Relaxed point defects in CBe2 (Fm-3m)

Each is one defect in a periodic cell, named by the atoms that it adds and removes. Nearby atoms may have rearranged, and its site needn't be the most stable one. Unless it was free, the lattice is the bulk crystal's, which may come from another functional.

One interstitial H atom (Be72C36H, charge +1), loosely relaxed in r2SCAN+rVV10:
109
Lattice="0 -4.3185 8.637 8.637 0 4.3185 -4.3185 8.637 0" pbc="T T T"
Be -1.088 3.254 1.081
Be -1.082 5.404 1.085
Be 1.11 1.188 1.19
Be -3.211 7.46 1.183
C 2.139 0.004 2.166
C -0.004 2.172 2.171
C -2.163 4.319 2.158
C 2.154 4.326 2.163
C -0.007 6.488 2.161
Be 5.394 1.075 3.245
Be -1.083 3.246 3.244
Be 1.078 3.25 3.25
Be 3.233 3.234 3.243
Be -3.238 5.395 3.233
Be -1.083 5.403 3.24
Be 1.074 5.405 3.243
Be 3.23 5.386 3.24
Be -1.081 7.56 3.249
Be 1.074 7.563 3.244
Be 1.069 -1.074 3.279
Be -1.088 1.082 3.256
Be 1.071 1.083 3.285
Be 3.235 1.082 3.25
C -0.006 0.005 4.332
C 4.314 0.001 4.323
C 8.579 0.002 4.321
C 2.152 2.161 4.327
C 6.482 2.156 4.321
C -0.005 4.326 4.321
C 4.313 4.31 4.32
C -2.166 6.482 4.322
C 2.163 6.484 4.321
Be 1.081 -1.069 5.412
Be 3.235 -1.076 5.406
Be 5.394 -1.076 5.402
Be -1.084 1.086 5.409
Be 1.074 1.089 5.418
Be 3.235 1.082 5.406
Be 5.391 1.075 5.4
Be 7.548 1.11 5.431
Be -1.082 3.244 5.397
Be 1.074 3.246 5.405
Be 3.231 3.233 5.4
Be 5.393 3.226 5.399
Be -3.248 5.399 5.364
Be -1.081 5.406 5.397
Be 1.073 5.401 5.403
Be 3.23 5.384 5.398
Be 5.387 5.361 5.393
Be 3.229 7.529 5.43
C 4.312 -2.157 6.484
C -0.003 -2.147 6.475
C 2.153 0.008 6.487
C 6.483 0.001 6.48
C -0.01 2.169 6.486
C 4.317 2.159 6.478
C -2.178 4.324 6.481
C 2.155 4.323 6.479
C 4.315 6.471 6.487
Be 1.109 -3.133 7.462
Be -3.217 3.146 7.463
Be 5.394 3.237 7.546
Be -1.086 -1.064 7.565
Be 3.239 -1.068 7.562
Be 5.392 -1.078 7.562
Be 7.55 -1.075 7.575
Be 1.071 -1.035 7.568
Be -1.084 1.086 7.562
Be 1.078 1.102 7.567
Be 3.236 1.086 7.56
Be 5.393 1.082 7.559
Be -1.073 3.248 7.564
Be 1.079 3.249 7.561
Be 3.236 3.242 7.553
Be -1.071 5.403 7.564
Be 1.081 5.405 7.56
Be 3.234 5.397 7.557
C 2.14 -2.153 8.643
C 6.475 -2.156 8.641
C -0.006 0.015 8.642
C 4.316 0.002 8.64
C -2.18 2.163 8.642
C 2.157 2.168 8.64
C 6.474 2.163 8.638
H -3.293 4.332 8.649
C -0.006 4.325 8.642
C 4.316 4.321 8.631
Be 3.249 -3.236 9.721
Be 5.397 -3.233 9.719
Be 3.237 -1.07 9.722
Be 5.394 -1.078 9.719
Be 7.552 -1.073 9.724
Be 1.072 -1.035 9.722
Be 1.076 1.101 9.722
Be 3.237 1.083 9.716
Be 5.397 1.076 9.713
Be -1.072 3.247 9.719
Be 1.08 3.247 9.721
Be 3.232 3.245 9.703
Be 5.391 3.243 9.682
Be 3.234 5.401 9.706
C 4.312 -2.162 10.799
C 6.473 0 10.803
C 4.315 2.154 10.79
C 2.165 4.322 10.801
Be 7.548 -3.207 11.849
Be 3.229 3.211 11.847
Be 5.391 -1.091 11.875
Be 5.388 1.044 11.879

One interstitial H atom (Be72C36H, charge -1), loosely relaxed in r2SCAN+rVV10:
109
Lattice="0 -4.3185 8.637 8.637 0 4.3185 -4.3185 8.637 0" pbc="T T T"
Be 1.103 1.106 1.108
Be -1.088 3.233 1.08
Be -1.081 5.395 1.076
Be -3.242 7.551 1.077
C 2.154 -0.067 2.157
C -0.069 2.158 2.158
H 2.159 2.161 2.157
C -2.168 4.323 2.157
C -0.004 6.476 2.156
Be 1.075 -1.089 3.233
Be -1.092 1.081 3.234
Be 1.094 1.099 3.219
Be 3.201 1.107 3.203
Be 5.396 1.08 3.232
Be -1.086 3.237 3.235
Be 1.101 3.209 3.208
Be 3.207 3.209 3.205
Be -3.243 5.397 3.237
Be -1.082 5.395 3.236
Be 1.08 5.402 3.232
Be 3.234 5.4 3.234
Be -1.086 7.553 3.234
Be 1.072 7.556 3.237
C -0.003 -0.001 4.315
C 4.314 -0.002 4.315
C 6.474 2.157 4.315
C -0.003 4.316 4.315
C 4.314 4.317 4.314
C -2.165 6.471 4.323
C 2.157 6.48 4.321
C 4.315 8.634 4.316
C 2.155 2.156 4.38
Be 1.076 -1.08 5.394
Be 3.236 -1.081 5.393
Be 5.397 -1.084 5.396
Be -1.08 1.079 5.396
Be 1.079 1.08 5.403
Be 3.234 1.08 5.397
Be 5.393 1.076 5.393
Be 7.551 1.081 5.399
Be -1.083 3.236 5.394
Be 1.078 3.234 5.399
Be 3.233 3.235 5.396
Be 5.393 3.238 5.393
Be -3.242 5.394 5.397
Be -1.08 5.394 5.394
Be 1.076 5.394 5.39
Be 3.236 5.397 5.393
Be 5.392 5.398 5.394
Be 3.234 7.556 5.394
C -0.012 -2.163 6.47
C 2.155 -0.002 6.475
C 6.47 -0.006 6.476
C -0.008 2.16 6.479
C 4.322 2.159 6.478
C -2.164 4.311 6.471
C 2.156 4.321 6.477
C 0 6.473 6.47
C 4.308 6.473 6.474
Be 1.077 -1.085 7.549
Be 3.231 -1.084 7.549
Be -1.087 5.399 7.547
Be 3.231 5.4 7.55
Be 1.076 -3.24 7.553
Be -1.083 -1.081 7.555
Be 5.39 -1.082 7.554
Be 7.555 -1.079 7.553
Be -1.086 1.08 7.553
Be 1.075 1.077 7.557
Be 3.234 1.076 7.554
Be 5.392 1.077 7.556
Be -3.244 3.235 7.555
Be -1.084 3.238 7.558
Be 1.072 3.239 7.554
Be 3.234 3.239 7.551
Be 5.394 3.235 7.554
Be 1.075 5.398 7.554
C 2.155 -2.161 8.568
C 6.478 -2.161 8.629
C -0.004 -0.002 8.634
C 4.314 -0.003 8.633
C -2.165 2.153 8.628
C 2.156 2.162 8.626
C 6.469 2.157 8.639
C -0.006 4.317 8.634
C 4.314 4.316 8.633
Be 3.214 -3.219 9.735
Be 5.398 -3.241 9.714
Be 1.102 -1.107 9.739
Be 3.208 -1.111 9.737
Be 5.399 -1.085 9.715
Be 7.554 -1.081 9.71
Be 1.079 1.082 9.716
Be 3.235 1.081 9.715
Be 5.392 1.074 9.714
Be -1.088 3.228 9.717
Be 1.074 3.239 9.713
Be 3.235 3.235 9.712
Be 5.397 3.233 9.717
Be 3.236 5.397 9.713
C 4.382 -2.163 10.791
C 6.478 0.002 10.791
C 2.156 0.064 10.792
C 4.321 2.16 10.793
C 2.16 4.309 10.792
Be 7.553 -3.242 11.874
Be 5.397 -1.086 11.867
Be 5.394 1.077 11.873
Be 3.236 3.235 11.872
